Relaxed structures from a DFT study of Fe on Si's site at the perfect screw dislocation in Si (Fd-3m)

They can include metastable forms and reference structures, such as a clean host or a free molecule. Learned potentials proposed many of the starting structures, and made any amorphous part.

The defect in the perfect supercell (FeSi575, charge -1, net moment 5 μB), relaxed in r2SCAN:
576
Lattice="20.0042 -18.8602 0 20.0042 18.8602 0 0 0 15.3993" pbc="T T T"
Si 20.004 -16.504 0
Si 22.226 -15.717 0
Si 15.559 -13.36 0
Si 22.227 -13.359 0
Si 17.782 -12.573 0
Si 24.449 -12.573 0
Si 11.113 -10.217 0
Si 17.782 -10.216 0
Si 24.452 -10.215 0
Si 13.336 -9.43 0
Si 20.005 -9.43 0
Si 13.336 -7.073 0
Si 20.005 -7.073 0
Si 26.666 -7.069 0.009
Si 8.89 -6.286 0
Si 15.558 -6.287 0
Si 22.227 -6.287 0
Si 8.89 -3.929 0
Si 15.559 -3.929 0
Si 22.229 -3.929 0
Si 4.443 -3.144 0
Si 11.113 -3.143 0
Si 17.782 -3.144 0
Si 24.452 -3.145 -0.001
Si 4.445 -0.786 0
Si 11.114 -0.785 0
Si 17.782 -0.786 0
Si 24.451 -0.787 0
Si 31.112 -0.781 0.009
Si 37.784 -0.789 -0.001
Si 6.667 0 0
Si 13.336 0.001 0
Si 20.005 0 0
Si 26.675 -0.002 -0.001
Si 6.668 2.358 0
Si 13.336 2.359 -0.001
Si 20.004 2.358 0
Si 26.672 2.356 0
Si 33.34 2.355 0
Si 8.891 3.145 0
Si 15.559 3.145 -0.001
Si 22.227 3.143 0
Si 28.895 3.144 0
Si 35.562 3.143 0
Si 8.893 5.503 -0.001
Si 22.226 5.501 -0.001
Si 28.894 5.501 0
Si 11.114 6.296 -0.001
Si 17.78 6.289 0
Si 24.449 6.287 0
Si 31.117 6.286 0
Si 17.778 8.647 -0.001
Si 24.449 8.644 0
Si 13.343 9.438 0.01
Si 20.001 9.431 0
Si 26.671 9.431 0
Si 13.34 11.784 0.004
Si 20.001 11.789 -0.002
Si 26.672 11.788 -0.001
Si 15.552 12.565 0.01
Si 22.224 12.573 -0.001
Si 22.225 14.931 -0.001
Si 17.773 15.713 -0.001
Si 20.002 18.859 0
Si 18.891 -15.718 1.925
Si 18.892 -13.36 1.925
Si 25.563 -13.358 1.925
Si 14.447 -12.573 1.925
Si 21.115 -12.574 1.925
Si 14.448 -10.216 1.925
Si 21.116 -10.216 1.925
Si 27.787 -10.213 1.923
Si 10.002 -9.43 1.925
Si 16.67 -9.43 1.925
Si 23.338 -9.43 1.925
Si 10.002 -7.073 1.924
Si 16.67 -7.072 1.925
Si 23.332 -7.073 1.929
Si 30.011 -7.068 1.915
Si 12.224 -6.286 1.924
Si 18.893 -6.287 1.925
Si 25.552 -6.288 1.929
Si 32.241 -6.295 1.92
Si 5.556 -3.929 1.924
Si 12.225 -3.929 1.924
Si 18.894 -3.93 1.925
Si 25.564 -3.93 1.925
Si 32.226 -3.936 1.915
Si 7.779 -3.143 1.925
Si 14.447 -3.143 1.924
Si 21.117 -3.144 1.925
Si 27.789 -3.148 1.919
Si 34.448 -3.148 1.92
Si 1.111 -0.786 1.925
Si 7.779 -0.786 1.925
Si 14.448 -0.785 1.924
Si 21.116 -0.786 1.925
Si 27.785 -0.788 1.925
Si 34.449 -0.79 1.923
Si 3.333 0 1.925
Si 10.002 0.001 1.925
Si 16.671 0 1.924
Si 23.339 -0.001 1.924
Si 30.004 0.009 1.929
Si 36.672 -0.002 1.924
Si 3.334 2.358 1.925
Si 10.002 2.358 1.924
Si 16.67 2.358 1.924
Si 23.338 2.357 1.924
Si 30.003 2.363 1.929
Si 36.673 2.355 1.925
Si 5.557 3.144 1.925
Si 12.225 3.145 1.925
Si 18.893 3.144 1.925
Si 25.561 3.143 1.925
Si 32.228 3.143 1.925
Si 12.225 5.502 1.923
Si 18.891 5.502 1.924
Si 25.56 5.5 1.925
Si 32.229 5.501 1.925
Si 7.781 6.29 1.924
Si 14.451 6.28 1.93
Si 21.114 6.287 1.924
Si 27.783 6.287 1.925
Si 14.448 8.633 1.926
Si 21.114 8.645 1.924
Si 27.783 8.645 1.924
Si 10.006 9.434 1.92
Si 16.667 9.432 1.925
Si 23.337 9.43 1.925
Si 16.68 11.791 1.926
Si 23.337 11.788 1.924
Si 18.9 12.572 1.93
Si 25.56 12.574 1.924
Si 18.891 14.93 1.923
Si 21.113 15.716 1.925
Si 20.004 -16.504 3.85
Si 22.226 -15.717 3.85
Si 15.558 -13.361 3.85
Si 22.228 -13.359 3.85
Si 17.781 -12.574 3.85
Si 24.45 -12.573 3.85
Si 11.113 -10.216 3.85
Si 17.781 -10.216 3.85
Si 24.452 -10.215 3.85
Si 13.336 -9.43 3.85
Si 20.004 -9.431 3.85
Si 26.674 -9.429 3.848
Si 13.335 -7.072 3.849
Si 26.674 -7.071 3.849
Si 8.891 -6.286 3.849
Si 15.558 -6.287 3.849
Si 28.899 -6.29 3.844
Si 8.891 -3.929 3.849
Si 15.559 -3.929 3.849
Si 28.897 -3.931 3.848
Si 35.56 -3.931 3.847
Si 4.445 -3.143 3.85
Si 11.113 -3.143 3.85
Si 17.782 -3.144 3.849
Si 24.452 -3.144 3.85
Si 31.122 -3.147 3.843
Si 4.445 -0.786 3.85
Si 11.114 -0.786 3.85
Si 17.782 -0.787 3.849
Si 31.116 -0.788 3.849
Si 37.784 -0.788 3.849
Si -0.002 -0.001 3.85
Si 6.668 0.001 3.85
Si 13.336 0.001 3.85
Si 20.005 0 3.849
Si 26.673 -0.002 3.849
Si 33.339 -0.003 3.849
Si 6.669 2.358 3.85
Si 13.336 2.358 3.85
Si 20.004 2.357 3.849
Si 26.672 2.356 3.85
Si 33.339 2.355 3.85
Si 8.891 3.145 3.85
Si 22.227 3.143 3.849
Si 35.562 3.142 3.85
Si 8.892 5.503 3.849
Si 22.226 5.501 3.849
Si 11.115 6.29 3.849
Si 17.781 6.287 3.85
Si 24.449 6.287 3.849
Si 31.117 6.287 3.85
Si 11.114 8.648 3.847
Si 17.78 8.646 3.849
Si 24.449 8.644 3.849
Si 13.338 9.432 3.847
Si 26.672 9.431 3.849
Si 26.673 11.788 3.849
Si 15.557 12.571 3.848
Si 22.226 14.931 3.85
Si 17.779 15.714 3.849
Si 20.001 -7.073 3.851
Si 22.222 -6.287 3.852
Si 22.228 -3.929 3.85
Si 24.45 -0.786 3.85
Si 15.561 3.139 3.852
Si 28.893 3.148 3.852
Si 15.56 5.495 3.853
Si 28.893 5.504 3.851
Si 20.003 9.43 3.85
Si 13.331 11.791 3.852
Si 20.01 11.788 3.853
Si 22.231 12.573 3.852
Si 18.891 -15.718 5.775
Si 18.893 -13.36 5.775
Si 25.562 -13.358 5.775
Si 14.446 -12.574 5.775
Si 21.115 -12.574 5.775
Si 14.447 -10.217 5.775
Si 21.116 -10.216 5.775
Si 27.786 -10.213 5.775
Si 10.002 -9.43 5.775
Si 16.669 -9.43 5.775
Si 23.339 -9.43 5.775
Si 10.002 -7.072 5.774
Si 16.667 -7.073 5.775
Si 23.339 -7.072 5.775
Si 30.006 -7.07 5.774
Si 12.224 -6.287 5.775
Si 18.889 -6.287 5.775
Si 25.562 -6.288 5.775
Si 32.231 -6.289 5.774
Si 5.557 -3.929 5.774
Si 12.225 -3.929 5.774
Si 18.893 -3.929 5.775
Si 25.564 -3.929 5.775
Si 32.227 -3.931 5.774
Si 7.779 -3.143 5.774
Si 14.447 -3.143 5.775
Si 21.116 -3.144 5.775
Si 27.788 -3.147 5.775
Si 34.451 -3.147 5.775
Si 1.11 -0.786 5.774
Si 7.78 -0.785 5.774
Si 14.448 -0.786 5.774
Si 21.116 -0.786 5.775
Si 27.784 -0.788 5.775
Si 34.449 -0.789 5.775
Si 3.333 0 5.774
Si 10.002 0.001 5.774
Si 16.672 -0.004 5.775
Si 23.338 0 5.775
Si 30.007 -0.002 5.775
Si 36.672 -0.002 5.775
Si 3.334 2.358 5.775
Si 10.003 2.359 5.774
Si 16.672 2.351 5.774
Si 23.338 2.357 5.775
Si 30.005 2.357 5.775
Si 36.673 2.356 5.775
Si 5.557 3.144 5.775
Si 12.225 3.145 5.774
Si 18.893 3.143 5.775
Si 25.561 3.143 5.775
Si 32.228 3.142 5.775
Si 12.225 5.503 5.774
Si 18.893 5.501 5.774
Si 25.56 5.501 5.774
Si 32.228 5.5 5.775
Si 7.781 6.289 5.775
Si 14.449 6.287 5.774
Si 21.116 6.286 5.774
Si 27.782 6.291 5.775
Si 14.445 8.646 5.774
Si 21.116 8.644 5.774
Si 27.782 8.647 5.775
Si 10.005 9.432 5.775
Si 16.669 9.431 5.774
Si 23.339 9.43 5.775
Si 16.668 11.789 5.775
Si 23.344 11.788 5.774
Si 18.892 12.572 5.774
Si 25.564 12.574 5.775
Si 18.891 14.93 5.774
Si 21.114 15.716 5.774
Si 20.004 -16.504 7.7
Si 22.226 -15.717 7.7
Si 15.558 -13.361 7.7
Si 22.228 -13.359 7.7
Si 17.781 -12.574 7.699
Si 24.45 -12.573 7.7
Si 11.113 -10.216 7.699
Si 17.781 -10.216 7.699
Si 24.452 -10.215 7.7
Si 13.336 -9.43 7.7
Si 20.004 -9.431 7.699
Si 26.675 -9.429 7.701
Si 13.335 -7.072 7.7
Si 20.001 -7.073 7.698
Si 26.674 -7.071 7.7
Si 8.891 -6.286 7.7
Si 15.557 -6.287 7.7
Si 22.223 -6.287 7.697
Si 28.899 -6.29 7.705
Si 8.891 -3.929 7.7
Si 15.559 -3.929 7.7
Si 22.228 -3.929 7.699
Si 28.898 -3.931 7.702
Si 35.559 -3.931 7.702
Si 4.445 -3.143 7.699
Si 11.113 -3.143 7.7
Si 17.782 -3.144 7.7
Si 24.452 -3.144 7.7
Si 31.122 -3.147 7.705
Si 4.445 -0.785 7.699
Si 11.114 -0.786 7.699
Si 17.782 -0.787 7.7
Si 24.45 -0.786 7.699
Si 31.116 -0.788 7.7
Si 37.784 -0.788 7.7
Si -0.002 -0.001 7.7
Si 6.668 0.001 7.699
Si 13.336 0 7.699
Si 20.005 0 7.7
Si 26.673 -0.002 7.7
Si 33.339 -0.003 7.701
Si 6.669 2.358 7.7
Si 13.336 2.358 7.699
Si 20.004 2.357 7.7
Si 26.672 2.356 7.699
Si 33.339 2.355 7.7
Si 8.891 3.145 7.7
Si 15.561 3.139 7.697
Si 22.227 3.143 7.7
Si 28.893 3.147 7.697
Si 35.562 3.142 7.7
Si 8.892 5.503 7.7
Si 15.56 5.495 7.696
Si 22.226 5.501 7.7
Si 28.893 5.504 7.698
Si 11.115 6.29 7.7
Si 17.781 6.287 7.699
Si 24.449 6.287 7.7
Si 31.117 6.287 7.699
Si 11.114 8.648 7.702
Si 17.78 8.645 7.7
Si 24.449 8.644 7.7
Si 13.338 9.432 7.702
Si 20.004 9.43 7.699
Si 26.672 9.431 7.7
Si 13.33 11.791 7.697
Si 20.01 11.788 7.696
Si 26.673 11.788 7.701
Si 15.557 12.571 7.702
Si 22.231 12.573 7.697
Si 22.227 14.931 7.699
Si 17.779 15.714 7.7
Si 18.891 -15.718 9.624
Si 18.892 -13.36 9.624
Si 25.563 -13.358 9.624
Si 14.447 -12.573 9.624
Si 21.115 -12.574 9.624
Si 14.448 -10.216 9.624
Si 21.116 -10.216 9.624
Si 27.787 -10.213 9.626
Si 10.002 -9.43 9.625
Si 16.67 -9.43 9.624
Si 23.338 -9.431 9.625
Si 10.002 -7.073 9.625
Si 16.67 -7.073 9.624
Si 23.332 -7.073 9.621
Si 30.011 -7.067 9.633
Si 12.224 -6.286 9.625
Si 18.893 -6.287 9.625
Si 25.552 -6.288 9.621
Si 32.241 -6.295 9.629
Si 5.556 -3.929 9.625
Si 12.225 -3.929 9.625
Si 18.894 -3.93 9.625
Si 25.564 -3.93 9.624
Si 32.225 -3.936 9.633
Si 7.779 -3.143 9.624
Si 14.447 -3.143 9.625
Si 21.117 -3.144 9.625
Si 27.789 -3.148 9.63
Si 34.448 -3.149 9.629
Si 1.111 -0.786 9.624
Si 7.779 -0.786 9.624
Si 14.448 -0.785 9.625
Si 21.116 -0.786 9.624
Si 27.785 -0.789 9.624
Si 34.449 -0.791 9.626
Si 3.333 0 9.624
Si 10.002 0.001 9.624
Si 16.671 0 9.625
Si 23.339 -0.001 9.625
Si 30.004 0.008 9.621
Si 36.671 -0.002 9.625
Si 3.334 2.358 9.624
Si 10.002 2.358 9.624
Si 16.67 2.357 9.625
Si 23.338 2.357 9.625
Si 30.003 2.363 9.621
Si 36.673 2.355 9.625
Si 5.557 3.145 9.624
Si 12.225 3.145 9.624
Si 18.893 3.144 9.624
Si 25.561 3.143 9.625
Si 32.228 3.143 9.625
Si 12.225 5.502 9.626
Si 18.891 5.502 9.625
Si 25.561 5.5 9.624
Si 32.229 5.5 9.624
Si 7.781 6.29 9.625
Si 14.451 6.28 9.618
Si 21.115 6.287 9.624
Si 27.783 6.287 9.625
Si 14.448 8.633 9.623
Si 21.114 8.645 9.625
Si 27.783 8.645 9.625
Si 10.006 9.435 9.629
Si 16.668 9.432 9.624
Si 23.337 9.43 9.624
Si 16.68 11.791 9.623
Si 23.338 11.788 9.625
Si 18.9 12.572 9.618
Si 25.56 12.574 9.625
Si 18.892 14.93 9.625
Si 21.114 15.716 9.624
Si 20.004 -16.503 11.549
Si 22.226 -15.717 11.549
Si 15.559 -13.36 11.549
Si 22.227 -13.359 11.549
Si 17.781 -12.573 11.549
Si 24.45 -12.573 11.549
Si 11.113 -10.216 11.549
Si 17.782 -10.216 11.549
Si 24.453 -10.215 11.549
Si 13.336 -9.43 11.549
Si 20.005 -9.43 11.549
Si 13.336 -7.073 11.549
Si 20.005 -7.073 11.549
Si 26.667 -7.069 11.54
Si 8.89 -6.286 11.549
Si 15.558 -6.287 11.549
Si 22.227 -6.287 11.55
Si 8.89 -3.929 11.549
Si 15.559 -3.929 11.549
Si 22.229 -3.93 11.549
Si 4.443 -3.144 11.549
Si 11.113 -3.143 11.549
Si 17.782 -3.144 11.549
Si 4.444 -0.786 11.549
Si 11.114 -0.785 11.549
Si 17.782 -0.786 11.549
Si 24.451 -0.787 11.549
Si 31.112 -0.782 11.541
Si 37.784 -0.788 11.55
Si -0.002 -0.001 11.549
Si 6.667 0 11.549
Si 13.336 0.002 11.549
Si 20.005 0 11.549
Si 6.668 2.358 11.549
Si 13.336 2.359 11.55
Si 20.004 2.358 11.549
Si 26.672 2.356 11.549
Si 33.34 2.355 11.549
Si 8.891 3.145 11.549
Si 15.559 3.145 11.55
Si 22.227 3.143 11.549
Si 28.895 3.144 11.55
Si 35.562 3.143 11.549
Si 22.226 5.501 11.549
Si 28.894 5.501 11.549
Si 11.114 6.295 11.549
Si 17.78 6.289 11.549
Si 24.449 6.287 11.549
Si 31.117 6.286 11.55
Si 24.449 8.644 11.549
Si 13.343 9.438 11.539
Si 20.001 9.431 11.549
Si 26.671 9.431 11.549
Si 13.34 11.784 11.544
Si 20.002 11.789 11.55
Si 26.672 11.788 11.549
Si 15.553 12.564 11.539
Si 22.225 12.573 11.55
Si 22.225 14.931 11.55
Si 17.773 15.713 11.549
Si 26.674 -9.428 11.551
Si 28.889 -6.295 11.56
Si 28.904 -3.936 11.552
Si 35.556 -3.936 11.556
Si 24.452 -3.145 11.55
Si 31.124 -3.135 11.56
Si 26.675 -0.002 11.55
Si 33.339 -0.002 11.551
Si 8.892 5.502 11.55
Si 15.557 5.502 11.55
Si 17.778 8.647 11.55
Si 11.118 8.653 11.556
Si 18.895 -15.712 13.474
Si 18.895 -13.356 13.474
Si 25.557 -13.366 13.474
Si 14.447 -12.574 13.474
Si 21.117 -12.571 13.474
Si 14.448 -10.217 13.474
Si 21.118 -10.214 13.474
Si 27.782 -10.228 13.474
Si 10.002 -9.43 13.474
Si 16.67 -9.43 13.474
Si 23.341 -9.429 13.474
Si 29.994 -9.423 13.474
Si 10.002 -7.073 13.474
Si 16.67 -7.073 13.474
Si 23.341 -7.071 13.474
Si 29.996 -7.077 13.474
Si 12.224 -6.287 13.474
Si 18.893 -6.287 13.474
Si 25.564 -6.288 13.474
Fe 32.227 -6.286 13.473
Si 5.556 -3.929 13.474
Si 12.225 -3.929 13.474
Si 18.894 -3.93 13.474
Si 25.566 -3.93 13.474
Si 32.229 -3.919 13.475
Si 7.779 -3.143 13.474
Si 14.448 -3.143 13.474
Si 21.117 -3.144 13.474
Si 27.79 -3.148 13.474
Si 34.44 -3.134 13.474
Si 1.108 -0.789 13.474
Si 7.78 -0.785 13.474
Si 14.448 -0.786 13.474
Si 21.117 -0.786 13.474
Si 27.786 -0.79 13.474
Si 34.461 -0.781 13.474
Si 3.33 -0.003 13.474
Si 10.002 0.002 13.474
Si 16.671 0 13.474
Si 23.34 -0.001 13.474
Si 30.009 -0.002 13.474
Si 36.678 0.008 13.474
Si 3.331 2.354 13.474
Si 10.003 2.359 13.474
Si 16.67 2.357 13.474
Si 23.338 2.357 13.474
Si 30.006 2.355 13.474
Si 36.679 2.363 13.474
Si 5.553 3.139 13.474
Si 12.225 3.148 13.474
Si 18.892 3.144 13.474
Si 25.561 3.143 13.474
Si 32.228 3.142 13.474
Si 12.225 5.506 13.474
Si 18.891 5.502 13.474
Si 25.56 5.5 13.474
Si 32.229 5.499 13.474
Si 7.772 6.279 13.474
Si 14.447 6.296 13.474
Si 21.114 6.288 13.474
Si 27.783 6.287 13.474
Si 21.113 8.645 13.474
Si 27.783 8.645 13.474
Si 14.44 8.653 13.474
Si 16.665 9.434 13.474
Si 23.337 9.43 13.474
Si 16.658 11.791 13.474
Si 23.337 11.788 13.474
Si 18.883 12.571 13.474
Si 25.56 12.574 13.474
Si 18.887 14.929 13.474
Si 21.11 15.714 13.474
Si 26.674 -9.428 15.397
Si 28.888 -6.296 15.389
Si 28.904 -3.936 15.397
Si 35.555 -3.936 15.393
Si 31.123 -3.134 15.389
Si 33.339 -0.002 15.397
Si 15.557 5.502 15.398
Si 11.117 8.653 15.393
